Relaxed point defects in RuP3O9 (P-1)

Each is one defect in a periodic cell, named by the atoms that it adds and removes. Nearby atoms may have rearranged, and its site needn't be the most stable one. Unless it was free, the lattice is the bulk crystal's, which may come from another functional.

One O vacancy (O71P24Ru8), relaxed in r2SCAN:
103
Lattice="-5.461 -1.6212 10.2519 9.8416 7.0801 0.0284 9.3277 21.1596 0.0231" pbc="T T T"
Ru 14.479 21.131 0.051
Ru 9.813 14.097 0.259
O 6.342 6.041 0.744
O 6.354 13.115 0.747
O 11.049 20.105 0.763
O 0.325 1.603 1.088
O 3.287 6.125 1.07
O 4.948 8.671 1.127
O 14.835 22.837 1.081
O 9.926 15.867 1.187
P 11.711 13.547 1.529
O 8.273 20.323 1.527
O 13.467 20.33 1.618
P 7.319 6.415 1.803
O 8.696 13.343 1.773
P 7.201 13.455 1.923
P 11.99 20.483 1.854
O 7.053 7.896 2.33
O 11.734 21.968 2.342
P 1.097 1.704 2.368
O 1.725 3.141 2.357
P 5.741 8.802 2.389
O 6.367 10.26 2.413
O 11.891 14.932 2.402
P 15.471 22.968 2.429
O 6.872 14.894 2.512
P 10.689 15.949 2.495
O 16.171 24.387 2.485
O 11.393 17.36 2.551
O 1.653 5.502 2.805
O 6.806 12.558 3.176
O 11.647 19.704 3.203
O 16.348 26.757 3.157
P 2.116 4.172 3.52
O 0.351 1.392 3.629
P 7.019 11.062 3.644
O 14.58 22.767 3.617
O 3.607 4.094 3.743
O 4.997 8.525 3.66
O 8.495 10.781 3.678
O 9.882 15.688 3.73
P 6.768 18.231 3.699
P 11.866 18.259 3.798
O 8.246 18.064 3.915
O 3.501 10.99 3.974
O 1.274 3.949 4.734
O 6.237 10.864 4.896
O 5.849 18.062 4.859
O 10.958 18.091 4.966
Ru -0.313 2.66 5.053
Ru 13.969 24.013 5.09
Ru 4.52 9.74 5.208
Ru 9.275 16.896 5.22
O 7.896 8.49 5.385
O 7.566 15.711 5.416
O 12.343 22.745 5.405
O 2.79 8.645 5.478
O 5.532 8.472 6.417
O 5.175 15.812 6.394
O -0.966 3.96 6.457
O 10.023 22.713 6.476
P 7.021 8.345 6.58
P 6.641 15.533 6.57
O 10.312 15.78 6.583
P 11.508 22.525 6.621
O 13.395 25.204 6.612
P 1.947 8.458 6.691
O 8.666 18.082 6.726
O 4.118 10.906 6.812
O 6.748 14.024 7.049
O -2.537 -0.153 7.188
O 2.16 6.97 7.19
O 11.813 21.086 7.211
O -2.354 2.247 7.735
P -1.696 3.687 7.734
O 6.867 11.718 7.833
O 12.02 23.434 7.839
O 2.045 4.646 7.93
O 2.53 9.278 7.946
O 2.002 11.669 7.904
O 7.195 16.319 7.856
P 12.663 24.874 7.878
P 3.255 10.693 8.022
P 7.879 17.75 7.957
O 6.599 18.694 7.981
P 6.576 13.179 8.376
P 1.818 6.116 8.485
P 6.388 20.178 8.508
P 11.521 20.196 8.513
O 10.033 20.283 8.737
O 0.359 6.308 8.767
O 5.434 6.292 8.752
O 5.137 13.238 8.799
O -0.912 3.804 9.001
O 13.44 24.94 9.156
O 8.612 17.806 9.261
O 3.928 10.791 9.36
O 7.558 13.611 9.405
O 2.753 6.43 9.599
O 2.594 13.426 9.613
O 7.319 20.49 9.627
Ru -0.768 5.431 10.187
Ru 3.9 19.496 10.27
